Relaxed structures from a DFT study of Mn on Hf's site in free-standing monolayer 1T-HfSe2

They can include metastable forms and reference structures, such as a clean host or a free molecule. Learned potentials proposed many of the starting structures, and made any amorphous part.

A slab (Hf35MnSe72, charge -2, net moment 5 μB), relaxed in HSE06:
108
Lattice="22.623 0 0 -11.3115 19.5921 0 0 0 19" pbc="T T F"
Se 1.941 1.121 7.922
Se 5.666 1.081 7.949
Se 9.427 1.08 7.943
Se 13.191 1.081 7.936
Se 16.956 1.083 7.932
Se 20.686 1.123 7.911
Se 0.002 4.366 7.944
Se 3.769 4.366 7.949
Se 7.539 4.353 7.931
Se 11.309 4.351 7.926
Se 15.08 4.355 7.922
Se 18.854 4.369 7.938
Se 5.649 7.624 7.944
Se 9.423 7.619 7.926
Se 13.198 7.62 7.924
Se 16.973 7.627 7.939
Se 7.531 10.883 7.936
Se 11.312 10.882 7.922
Se 15.092 10.886 7.939
Se 9.416 14.142 7.931
Se 13.211 14.144 7.937
Se 5.645 14.153 7.947
Se -7.529 17.411 7.944
Se 3.768 17.404 7.947
Se 7.533 17.411 7.929
Se 11.315 17.354 7.911
Se -1.875 7.626 7.957
Se 1.877 7.624 7.96
Se -3.761 10.89 7.956
Se 0 10.886 7.967
Se 3.762 10.887 7.954
Se -1.884 14.15 7.966
Se 1.882 14.148 7.963
Se -5.645 14.156 7.957
Se -3.771 17.406 7.959
Se -0.002 17.406 7.954
Mn 0 0 9.501
Hf 3.677 0 9.508
Hf 7.504 -0.001 9.507
Hf 11.312 0 9.499
Hf 15.119 0.001 9.492
Hf 18.946 -0.001 9.492
Hf -1.838 3.182 9.5
Hf 1.839 3.184 9.508
Hf 5.628 3.249 9.482
Hf 16.996 3.25 9.467
Hf 9.417 3.257 9.482
Hf 13.206 3.257 9.477
Hf -3.752 6.499 9.5
Hf -0.001 6.498 9.533
Hf 3.751 6.499 9.508
Hf 7.529 6.527 9.482
Hf 11.311 6.53 9.476
Hf 15.094 6.527 9.477
Hf -5.656 9.796 9.5
Hf -1.888 9.784 9.523
Hf 1.887 9.784 9.523
Hf 5.656 9.796 9.5
Hf 9.424 9.808 9.477
Hf 13.199 9.808 9.476
Hf -7.559 13.093 9.5
Hf -3.782 13.065 9.523
Hf 0 13.062 9.523
Hf 3.782 13.065 9.517
Hf 7.56 13.093 9.492
Hf 11.312 13.094 9.467
Hf -5.686 16.342 9.533
Hf -1.895 16.335 9.522
Hf 1.894 16.336 9.517
Hf 5.683 16.342 9.518
Hf -9.475 16.409 9.499
Hf 9.472 16.408 9.492
Se 11.314 2.186 11.045
Se 15.082 2.186 11.04
Se 9.429 5.444 11.037
Se 13.195 5.443 11.033
Se 16.956 5.436 11.043
Se 7.55 8.705 11.046
Se 11.311 8.706 11.033
Se 15.073 8.702 11.044
Se 9.434 11.969 11.04
Se 13.186 11.967 11.043
Se -0.004 2.239 11.089
Se 3.779 2.182 11.07
Se 7.543 2.188 11.052
Se 18.841 2.181 11.056
Se -1.899 5.449 11.063
Se 1.896 5.45 11.068
Se 5.666 5.439 11.052
Se -3.78 8.706 11.061
Se 0 8.711 11.078
Se 3.781 8.709 11.063
Se -5.662 11.965 11.061
Se -1.886 11.973 11.076
Se 1.889 11.974 11.074
Se 5.663 11.968 11.056
Se -7.542 15.223 11.062
Se -3.768 15.237 11.077
Se 0.002 15.241 11.074
Se 3.772 15.239 11.068
Se 7.542 15.226 11.05
Se 11.31 15.226 11.055
Se -9.375 18.469 11.089
Se -5.644 18.509 11.068
Se -1.879 18.512 11.063
Se 1.884 18.512 11.056
Se 5.645 18.511 11.051
Se 9.37 18.471 11.078

A slab (Hf35MnSe72, net moment 3 μB), relaxed in rev-vdW-DF2:
108
Lattice="22.4991 0 0 -11.2495 19.4848 0 0 0 19" pbc="T T F"
Se 5.598 1.075 7.919
Se 9.367 1.076 7.925
Se 13.133 1.076 7.926
Se 16.901 1.074 7.921
Se 0 4.324 7.924
Se 3.73 4.311 7.919
Se 7.494 4.327 7.918
Se 11.25 4.327 7.918
Se 15.006 4.326 7.919
Se 18.77 4.311 7.919
Se -1.87 7.571 7.932
Se 1.87 7.571 7.932
Se 5.615 7.575 7.925
Se 9.373 7.58 7.919
Se 13.127 7.579 7.919
Se 16.884 7.574 7.924
Se -3.747 10.827 7.932
Se 0 10.824 7.934
Se 3.748 10.827 7.933
Se 7.499 10.836 7.927
Se 11.25 10.832 7.921
Se 15.001 10.836 7.926
Se -5.628 14.079 7.934
Se -1.876 14.073 7.935
Se 1.877 14.073 7.936
Se 5.628 14.08 7.935
Se 9.381 14.1 7.923
Se 13.117 14.1 7.922
Se -7.505 17.322 7.926
Se -3.757 17.319 7.933
Se 0.001 17.317 7.933
Se 3.758 17.319 7.935
Se 7.506 17.322 7.927
Se 1.756 1.013 7.984
Se 20.742 1.014 7.985
Se 11.249 17.456 7.987
Mn 0 0 9.5
Hf 3.712 0 9.498
Hf 7.485 0.001 9.499
Hf 11.25 0 9.5
Hf 15.014 0 9.501
Hf 18.786 0.001 9.5
Hf -1.856 3.213 9.499
Hf 1.855 3.215 9.497
Hf 5.61 3.24 9.489
Hf 9.37 3.247 9.49
Hf 13.128 3.246 9.491
Hf 16.886 3.241 9.488
Hf -3.741 6.481 9.498
Hf 0 6.479 9.509
Hf 3.743 6.482 9.498
Hf 7.497 6.492 9.49
Hf 11.25 6.495 9.49
Hf 15.003 6.493 9.491
Hf -5.624 9.742 9.499
Hf -1.875 9.738 9.508
Hf 1.874 9.738 9.508
Hf 5.625 9.742 9.501
Hf 9.376 9.746 9.493
Hf 13.124 9.748 9.492
Hf -7.506 13.003 9.502
Hf -3.753 12.993 9.508
Hf 0 12.989 9.509
Hf 3.753 12.992 9.509
Hf 7.508 13.002 9.501
Hf 11.249 13.006 9.492
Hf -5.639 16.247 9.509
Hf -1.88 16.239 9.509
Hf 1.878 16.239 9.509
Hf 5.636 16.245 9.511
Hf 9.39 16.271 9.503
Hf 13.104 16.268 9.501
Se 0.001 2.03 11.013
Se -9.493 18.472 11.013
Se 9.493 18.472 11.014
Se 3.744 2.162 11.072
Se 7.492 2.166 11.065
Se 11.25 2.168 11.067
Se 15.008 2.167 11.066
Se 18.755 2.162 11.073
Se -1.868 5.386 11.078
Se 1.869 5.385 11.078
Se 5.622 5.405 11.065
Se 9.373 5.412 11.064
Se 13.126 5.412 11.065
Se 16.878 5.405 11.065
Se -3.751 8.65 11.073
Se 3.751 8.649 11.074
Se 0 8.653 11.079
Se 7.503 8.658 11.067
Se 11.25 8.661 11.066
Se 14.998 8.658 11.067
Se -5.634 11.911 11.075
Se -1.877 11.906 11.08
Se 1.877 11.905 11.081
Se 5.635 11.911 11.076
Se 9.379 11.913 11.068
Se 13.12 11.913 11.067
Se -7.519 15.175 11.08
Se -3.755 15.158 11.08
Se 0 15.157 11.081
Se 3.756 15.158 11.082
Se 7.52 15.174 11.081
Se 11.25 15.161 11.076
Se -5.652 18.41 11.079
Se -1.883 18.409 11.074
Se 1.883 18.409 11.075
Se 5.652 18.411 11.08

A slab (Hf35MnSe72, charge -1, net moment 4 μB), relaxed in rev-vdW-DF2:
108
Lattice="22.4991 0 0 -11.2495 19.4848 0 0 0 19" pbc="T T F"
Se 1.885 1.088 7.801
Se 5.664 1.085 7.843
Se 3.772 4.363 7.843
Se 9.39 1.074 7.904
Se 13.142 1.07 7.935
Se -0.034 4.332 7.877
Se 7.524 4.344 7.871
Se 11.268 4.332 7.904
Se 15.016 4.318 7.925
Se 18.758 4.301 7.928
Se -1.874 7.573 7.926
Se 1.867 7.583 7.913
Se 5.625 7.595 7.905
Se 9.386 7.592 7.904
Se 13.136 7.584 7.914
Se 16.889 7.575 7.925
Se -3.746 10.827 7.933
Se -0.005 10.824 7.938
Se 3.745 10.837 7.939
Se 7.498 10.846 7.935
Se 11.248 10.845 7.925
Se 15.004 10.839 7.925
Se -5.629 14.075 7.926
Se -1.878 14.068 7.938
Se 13.104 14.096 7.929
Se -7.515 17.289 7.878
Se -3.749 17.31 7.913
Se 0.008 17.309 7.939
Se 16.923 1.04 7.982
Se 20.684 0.989 8.015
Se 1.875 14.072 7.958
Se 5.618 14.092 7.974
Se 9.363 14.135 7.982
Se 3.764 17.304 7.974
Se 7.501 17.32 8.028
Se 11.199 17.419 8.016
Hf 3.699 0.04 9.345
Hf 1.883 3.183 9.344
Hf 5.628 3.25 9.412
Hf 11.249 0 9.497
Hf 15.022 0.003 9.524
Mn 22.496 -0.001 9.498
Hf -1.824 3.159 9.496
Hf 9.38 3.243 9.459
Hf 13.139 3.245 9.491
Hf 16.905 3.227 9.502
Hf -3.728 6.458 9.497
Hf 0.003 6.456 9.494
Hf 3.736 6.477 9.472
Hf 7.499 6.502 9.459
Hf 11.255 6.498 9.477
Hf 15.014 6.492 9.484
Hf -5.625 9.742 9.498
Hf -1.88 9.727 9.512
Hf 1.869 9.728 9.505
Hf 5.625 9.743 9.498
Hf 9.381 9.757 9.491
Hf 13.129 9.758 9.484
Hf -7.521 13.026 9.499
Hf -3.765 12.994 9.512
Hf -0.005 12.987 9.518
Hf 3.751 12.983 9.537
Hf 7.514 13.008 9.523
Hf 11.245 13.03 9.503
Hf -1.891 16.239 9.505
Hf 1.869 16.242 9.536
Hf -9.425 16.324 9.498
Hf -5.657 16.26 9.494
Hf -3.773 19.482 9.472
Hf 5.621 16.235 9.584
Hf 9.364 16.304 9.654
Hf 7.549 19.447 9.653
Se 0.049 2.064 10.979
Se 3.749 2.165 10.969
Se 7.486 2.18 11.022
Se 1.887 5.35 11.014
Se 5.631 5.393 11.022
Se 9.374 5.412 11.037
Se -5.673 18.444 11.015
Se -9.437 18.496 10.979
Se 11.241 2.175 11.057
Se 14.998 2.175 11.083
Se 18.766 2.196 11.118
Se -1.855 5.389 11.067
Se 13.127 5.416 11.057
Se 16.878 5.409 11.07
Se -3.755 8.645 11.071
Se 0.002 8.639 11.071
Se 3.752 8.639 11.061
Se 7.505 8.647 11.057
Se 11.254 8.66 11.057
Se 14.996 8.657 11.063
Se -5.64 11.91 11.071
Se -1.887 11.9 11.082
Se 1.863 11.892 11.091
Se 5.625 11.89 11.091
Se 9.382 11.901 11.083
Se 13.124 11.911 11.07
Se 3.726 15.141 11.125
Se -7.51 15.184 11.068
Se -3.766 15.166 11.071
Se -0.018 15.152 11.091
Se 11.284 15.153 11.119
Se -1.892 18.414 11.061
Se 1.859 18.411 11.091
Se 7.477 15.121 11.154
Se 5.584 18.4 11.154
Se 9.361 18.395 11.199

A slab (Hf35MnSe72, charge -2, net moment 5 μB), relaxed in rev-vdW-DF2:
108
Lattice="22.4991 0 0 -11.2495 19.4848 0 0 0 19" pbc="T T F"
Se 1.874 1.081 7.928
Se 5.625 1.074 7.917
Se 9.374 1.069 7.924
Se 13.124 1.07 7.924
Se 16.874 1.074 7.917
Se 20.623 1.083 7.929
Se 0 4.341 7.924
Se 3.743 4.334 7.915
Se 7.498 4.328 7.906
Se 11.25 4.326 7.906
Se 15.001 4.328 7.906
Se 18.756 4.334 7.915
Se -1.864 7.582 7.939
Se 1.864 7.582 7.94
Se 5.613 7.584 7.92
Se 9.371 7.578 7.903
Se 13.127 7.579 7.903
Se 16.885 7.584 7.921
Se -3.74 10.831 7.941
Se 3.74 10.831 7.941
Se 7.488 10.832 7.919
Se 11.249 10.828 7.902
Se 15.011 10.832 7.92
Se -5.615 14.08 7.941
Se 5.615 14.081 7.94
Se 9.366 14.077 7.913
Se 13.132 14.077 7.914
Se -7.489 17.315 7.926
Se -3.751 17.309 7.942
Se 0 17.309 7.944
Se 3.751 17.309 7.943
Se 7.49 17.315 7.926
Se 11.25 17.321 7.928
Se 0 10.827 7.955
Se -1.874 14.073 7.956
Se 1.873 14.073 7.956
Mn -0.002 0.001 9.503
Hf 3.665 0 9.501
Hf 7.457 0 9.502
Hf 11.249 0 9.503
Hf 15.042 0 9.502
Hf 18.832 0.001 9.502
Hf -1.835 3.175 9.499
Hf 1.831 3.175 9.499
Hf 5.596 3.23 9.468
Hf 9.364 3.237 9.475
Hf 13.133 3.237 9.475
Hf 16.9 3.233 9.468
Hf -3.729 6.459 9.499
Hf 0 6.464 9.531
Hf 3.729 6.459 9.498
Hf 7.486 6.491 9.473
Hf 11.25 6.495 9.473
Hf 15.013 6.493 9.473
Hf -5.625 9.743 9.498
Hf -1.88 9.729 9.526
Hf 1.879 9.729 9.526
Hf 5.625 9.742 9.498
Hf 9.37 9.755 9.47
Hf 13.129 9.757 9.471
Hf -7.521 13.027 9.499
Hf -3.764 12.993 9.528
Hf 0 12.99 9.529
Hf 3.763 12.992 9.526
Hf 7.521 13.026 9.498
Hf 11.249 13.022 9.465
Hf -1.885 16.248 9.529
Hf 1.883 16.248 9.529
Hf -9.417 16.31 9.5
Hf -5.654 16.255 9.533
Hf 5.651 16.253 9.532
Hf 9.415 16.311 9.498
Se 9.375 5.414 11.046
Se 13.124 5.414 11.046
Se 11.249 8.66 11.044
Se -0.001 2.167 11.072
Se 3.758 2.171 11.074
Se 7.497 2.177 11.061
Se 11.25 2.177 11.061
Se 15.002 2.177 11.061
Se 18.741 2.171 11.075
Se -1.883 5.41 11.083
Se 1.883 5.408 11.082
Se 5.633 5.407 11.059
Se 16.865 5.406 11.059
Se -3.761 8.653 11.077
Se 0 8.657 11.094
Se 3.761 8.653 11.077
Se 7.51 8.655 11.057
Se 14.989 8.655 11.057
Se -5.637 11.901 11.077
Se -1.878 11.905 11.096
Se 1.879 11.905 11.096
Se 5.637 11.901 11.076
Se 9.385 11.904 11.056
Se 13.113 11.903 11.057
Se -7.507 15.15 11.085
Se 7.508 15.15 11.083
Se 11.249 15.144 11.073
Se -3.752 15.156 11.097
Se 0 15.158 11.098
Se 3.753 15.156 11.096
Se -9.375 18.402 11.072
Se -5.625 18.411 11.086
Se -1.876 18.416 11.08
Se 1.875 18.415 11.08
Se 5.624 18.411 11.086
Se 9.374 18.401 11.073
